Relaxed structures: Fm-3m Al(111) on P-1 Nb2Se9(010)

21 cells of Al(111) on 2 of Nb2Se9(010), with [01-1] along [100]; the film is strained by −0.9% and −2.8% in the plane and +1.7% along its normal. The learned potential PET-MAD placed the film on the substrate, for up to three pairs of terminations. DFT then relaxed up to 6 Å on each side of the interface, with the rest of the substrate held and the rest of the film rigid, and the same atoms of each slab alone.

The interface (Al126Nb24Se108), relaxed in r2SCAN+rVV10:
258
Lattice="8.2038 0 0 1.2698 16.891 0 0 0 51.2" pbc="T T F"
Se 5.919 2.755 6.724
Se 6.554 11.2 6.724
Se 3.917 5.504 7.519
Se 4.552 13.949 7.519
Se 7.97 2.734 7.829
Se 8.605 11.179 7.829
Nb 6.361 4.61 8.371
Nb 6.996 13.055 8.371
Se 6.463 7.165 8.63
Se 7.098 15.611 8.63
Se 2.561 4.487 9.168
Se 8.48 5.777 9.236
Se 2.05 7.987 9.231
Se 3.196 12.932 9.168
Se 9.115 14.222 9.236
Se 2.685 16.432 9.231
Se 3.445 0.721 9.319
Se 4.08 9.166 9.319
Nb 4.154 6.569 9.948
Nb 4.789 15.014 9.948
Se 5.459 4.1 10.527
Se 6.094 12.545 10.527
Se 1.066 2.545 11.414
Se 1.701 10.991 11.414
Se 6.905 1.44 11.508
Se 7.54 9.886 11.508
Nb 2.346 0.197 11.613
Nb 2.981 8.642 11.613
Se 5.186 7.364 12.304
Se 5.821 15.81 12.304
Se 3.545 2.414 12.375
Se 3.222 6.121 12.383
Se 4.179 10.859 12.375
Se 3.857 14.567 12.383
Se 8.697 8.066 12.498
Se 9.332 16.511 12.498
Se 7.018 4.42 13.633
Se 7.653 12.866 13.633
Nb 8.126 2.039 13.774
Nb 8.761 10.485 13.774
Se 2.498 1.209 14.13
Se 3.132 9.655 14.13
Se 0.849 4.329 14.745
Se 1.484 12.774 14.745
Se 6.041 1.082 15.09
Se 6.676 9.527 15.09
Se 4.393 4.202 15.705
Se 5.028 12.647 15.705
Nb 6.968 3.372 16.061
Nb 7.603 11.817 16.061
Se 8.076 0.99 16.203
Se 8.711 9.436 16.203
Se 7.032 5.791 17.337
Se 7.667 14.236 17.337
Se 3.346 2.997 17.46
Se 2.339 6.492 17.532
Se 4.303 7.735 17.452
Se 3.981 11.443 17.46
Se 2.974 14.938 17.532
Se 4.938 16.18 17.452
Nb 4.53 5.217 18.244
Nb 5.165 13.663 18.244
Se 8.226 3.973 18.298
Se 8.861 12.418 18.298
Se 5.815 2.858 18.433
Se 6.45 11.303 18.433
Se 1.404 1.2 19.671
Se 2.039 9.646 19.671
Se 7.197 0.085 19.806
Se 7.831 8.531 19.806
Nb 3.324 7.286 19.86
Nb 3.958 15.732 19.86
Se 3.873 1.061 20.644
Se 5.515 6.011 20.573
Se 4.508 9.506 20.644
Se 6.149 14.457 20.573
Se 3.551 4.769 20.652
Se 4.186 13.214 20.652
Se 0.822 6.713 20.767
Se 1.456 15.158 20.767
Se 7.346 3.068 21.902
Se 7.981 11.513 21.902
Nb 0.251 0.686 22.043
Nb 0.886 9.132 22.043
Se 3.461 8.302 22.399
Se 4.096 16.747 22.399
Se 1.178 2.976 23.014
Se 1.813 11.422 23.014
Se 7.004 8.175 23.359
Se 7.639 16.62 23.359
Se 4.721 2.849 23.974
Se 5.356 11.294 23.974
Nb 7.296 2.019 24.33
Nb 7.931 10.464 24.33
Se 0.836 8.083 24.471
Se 1.47 16.529 24.471
Se 7.36 4.438 25.606
Se 7.995 12.883 25.606
Se 3.674 1.644 25.729
Se 4.631 6.382 25.721
Se 4.309 10.09 25.729
Se 3.308 13.562 25.749
Se 5.266 14.828 25.721
Se 2.663 5.138 25.816
Nb 4.873 3.855 26.492
Nb 5.5 12.316 26.511
Se 0.343 2.613 26.576
Se 0.98 11.051 26.567
Se 6.161 1.511 26.687
Se 6.799 9.977 26.701
Se 2.866 16.695 27.915
Nb 3.631 5.906 28.144
Se 2.431 8.294 28.098
Nb 4.179 14.389 28.087
Se 8.346 15.306 28.338
Se 5.149 16.832 28.495
Se 7.848 7.037 28.632
Se 4.745 8.229 28.644
Se 5.848 4.682 28.838
Se 3.896 3.362 28.859
Se 4.484 11.868 28.874
Se 6.399 13.293 28.881
Se 1.712 13.644 29.043
Se 1.153 5.339 29.248
Nb 1.604 16.156 30.27
Se 7.699 9.896 30.358
Nb 1.254 7.746 30.529
Se 6.339 0.741 30.648
Se 1.421 1.693 30.655
Se 4.084 15.278 30.821
Se 3.792 6.226 30.952
Se 2.884 9.829 30.969
Al 1.17 13.8 31.789
Al 6.744 8.984 32.416
Al 8.01 11.45 32.39
Al 8.013 1.79 32.519
Al 3.884 4.191 32.704
Al 8.002 6.565 32.675
Al 7.96 16.136 32.661
Al 2.649 1.777 32.77
Al 5.29 1.804 32.775
Al 6.638 4.204 32.794
Al 5.361 6.696 32.812
Al 2.457 11.551 32.784
Al 3.9 13.734 32.801
Al 6.7 13.801 32.8
Al 5.264 16.264 32.845
Al 1.154 4.166 32.876
Al 1.228 9.024 32.948
Al 4.098 9.067 32.938
Al 5.356 11.463 32.924
Al 2.434 16.13 32.945
Al 2.421 6.603 32.965
Al 7.951 9.843 35.034
Al 2.562 0.156 35.142
Al 5.323 0.158 35.147
Al 8.017 0.184 35.087
Al 1.178 2.561 35.09
Al 6.651 2.574 35.112
Al 5.261 5.003 35.116
Al 3.917 7.395 35.144
Al 2.48 14.59 35.143
Al 5.231 14.635 35.142
Al 7.999 14.628 35.123
Al 3.927 2.558 35.191
Al 2.539 4.974 35.182
Al 7.997 4.987 35.165
Al 1.146 7.403 35.242
Al 6.655 7.417 35.162
Al 2.537 9.822 35.166
Al 5.282 9.832 35.229
Al 1.127 12.214 35.154
Al 3.877 12.232 35.188
Al 6.646 12.248 35.173
Al 1.207 0.94 37.496
Al 3.942 0.94 37.496
Al 6.676 0.94 37.496
Al 2.561 3.353 37.496
Al 5.295 3.353 37.496
Al 8.03 3.353 37.496
Al 1.179 5.766 37.496
Al 3.914 5.766 37.496
Al 6.649 5.766 37.496
Al 2.533 8.179 37.496
Al 5.267 8.179 37.496
Al 8.002 8.179 37.496
Al 1.152 10.592 37.496
Al 3.886 10.592 37.496
Al 6.621 10.592 37.496
Al 2.505 13.005 37.496
Al 5.239 13.005 37.496
Al 7.974 13.005 37.496
Al 3.858 15.418 37.496
Al 6.593 15.418 37.496
Al 9.327 15.418 37.496
Al 2.57 1.744 39.831
Al 5.304 1.744 39.831
Al 8.039 1.744 39.831
Al 1.189 4.157 39.831
Al 3.923 4.157 39.831
Al 6.658 4.157 39.831
Al 2.542 6.571 39.831
Al 5.277 6.571 39.831
Al 8.011 6.571 39.831
Al 1.161 8.983 39.831
Al 3.895 8.983 39.831
Al 6.63 8.983 39.831
Al 2.514 11.396 39.831
Al 5.249 11.396 39.831
Al 7.983 11.396 39.831
Al 1.133 13.809 39.831
Al 3.868 13.809 39.831
Al 6.602 13.809 39.831
Al 2.486 16.222 39.831
Al 5.221 16.222 39.831
Al 7.955 16.222 39.831
Al 2.581 0.154 42.161
Al 5.316 0.154 42.161
Al 8.05 0.154 42.161
Al 1.2 2.567 42.161
Al 3.935 2.567 42.161
Al 6.669 2.567 42.161
Al 2.553 4.98 42.161
Al 5.288 4.98 42.161
Al 8.023 4.98 42.161
Al 1.172 7.393 42.161
Al 3.907 7.393 42.161
Al 6.641 7.393 42.161
Al 2.526 9.806 42.161
Al 5.26 9.806 42.161
Al 7.995 9.806 42.161
Al 1.144 12.219 42.161
Al 3.879 12.219 42.161
Al 6.614 12.219 42.161
Al 2.498 14.632 42.161
Al 5.232 14.632 42.161
Al 7.967 14.632 42.161
Al 1.216 0.975 44.507
Al 3.95 0.975 44.507
Al 6.685 0.975 44.507
Al 2.569 3.388 44.507
Al 5.304 3.388 44.507
Al 8.038 3.388 44.507
Al 1.188 5.801 44.507
Al 3.923 5.801 44.507
Al 6.657 5.801 44.507
Al 2.541 8.214 44.507
Al 5.276 8.214 44.507
Al 8.011 8.214 44.507
Al 1.16 10.627 44.507
Al 3.895 10.627 44.507
Al 6.629 10.627 44.507
Al 2.513 13.04 44.507
Al 5.248 13.04 44.507
Al 7.983 13.04 44.507
Al 3.867 15.453 44.507
Al 6.601 15.453 44.507
Al 9.336 15.453 44.507

The strained slab of Fm-3m Al(111) alone (Al126), relaxed in r2SCAN+rVV10:
126
Lattice="8.2038 0 0 1.2698 16.891 0 0 0 25.6" pbc="T T F"
Al 2.562 1.801 6.915
Al 5.297 1.801 6.915
Al 8.031 1.801 6.915
Al 1.181 4.214 6.915
Al 3.915 4.214 6.915
Al 6.65 4.214 6.915
Al 2.534 6.627 6.915
Al 5.269 6.627 6.915
Al 8.003 6.627 6.915
Al 1.153 9.04 6.915
Al 3.888 9.04 6.915
Al 6.622 9.04 6.915
Al 2.506 11.453 6.915
Al 5.241 11.453 6.915
Al 7.975 11.453 6.915
Al 1.125 13.866 6.915
Al 3.86 13.866 6.915
Al 6.594 13.866 6.915
Al 2.479 16.279 6.915
Al 5.213 16.279 6.915
Al 7.948 16.279 6.915
Al 2.571 0.192 9.296
Al 5.306 0.192 9.296
Al 8.04 0.192 9.296
Al 1.19 2.605 9.296
Al 3.924 2.605 9.296
Al 6.659 2.605 9.296
Al 2.543 5.018 9.296
Al 5.278 5.018 9.296
Al 8.012 5.018 9.296
Al 1.162 7.431 9.296
Al 3.896 7.431 9.296
Al 6.631 7.431 9.296
Al 2.515 9.844 9.296
Al 5.25 9.844 9.296
Al 7.984 9.844 9.296
Al 1.134 12.257 9.296
Al 3.869 12.257 9.296
Al 6.603 12.257 9.296
Al 2.487 14.67 9.296
Al 5.222 14.67 9.296
Al 7.957 14.67 9.296
Al 1.198 0.998 11.632
Al 3.932 0.998 11.632
Al 6.667 0.998 11.632
Al 2.551 3.411 11.632
Al 5.286 3.411 11.632
Al 8.02 3.411 11.632
Al 1.17 5.824 11.632
Al 3.905 5.824 11.632
Al 6.639 5.824 11.632
Al 2.523 8.237 11.632
Al 5.258 8.237 11.632
Al 7.992 8.237 11.632
Al 1.142 10.65 11.632
Al 3.877 10.65 11.632
Al 6.611 10.65 11.632
Al 2.495 13.063 11.632
Al 5.23 13.063 11.632
Al 7.965 13.063 11.632
Al 3.849 15.476 11.632
Al 6.583 15.476 11.632
Al 9.318 15.476 11.632
Al 2.56 1.802 13.967
Al 5.295 1.802 13.967
Al 8.03 1.802 13.967
Al 1.179 4.215 13.967
Al 3.914 4.215 13.967
Al 6.648 4.215 13.967
Al 2.533 6.628 13.967
Al 5.267 6.628 13.967
Al 8.002 6.628 13.967
Al 1.151 9.041 13.967
Al 3.886 9.041 13.967
Al 6.62 9.041 13.967
Al 2.505 11.454 13.967
Al 5.239 11.454 13.967
Al 7.974 11.454 13.967
Al 1.123 13.867 13.967
Al 3.858 13.867 13.967
Al 6.593 13.867 13.967
Al 2.477 16.28 13.967
Al 5.211 16.28 13.967
Al 7.946 16.28 13.967
Al 2.572 0.212 16.297
Al 5.306 0.212 16.297
Al 8.041 0.212 16.297
Al 1.191 2.625 16.297
Al 3.925 2.625 16.297
Al 6.66 2.625 16.297
Al 2.544 5.038 16.297
Al 5.279 5.038 16.297
Al 8.013 5.038 16.297
Al 1.163 7.451 16.297
Al 3.897 7.451 16.297
Al 6.632 7.451 16.297
Al 2.516 9.864 16.297
Al 5.251 9.864 16.297
Al 7.985 9.864 16.297
Al 1.135 12.277 16.297
Al 3.869 12.277 16.297
Al 6.604 12.277 16.297
Al 2.488 14.69 16.297
Al 5.223 14.69 16.297
Al 7.957 14.69 16.297
Al 1.206 1.033 18.643
Al 3.941 1.033 18.643
Al 6.675 1.033 18.643
Al 2.56 3.446 18.643
Al 5.294 3.446 18.643
Al 8.029 3.446 18.643
Al 1.179 5.859 18.643
Al 3.913 5.859 18.643
Al 6.648 5.859 18.643
Al 2.532 8.272 18.643
Al 5.266 8.272 18.643
Al 8.001 8.272 18.643
Al 1.151 10.685 18.643
Al 3.885 10.685 18.643
Al 6.62 10.685 18.643
Al 2.504 13.098 18.643
Al 5.239 13.098 18.643
Al 7.973 13.098 18.643
Al 3.857 15.511 18.643
Al 6.592 15.511 18.643
Al 9.326 15.511 18.643
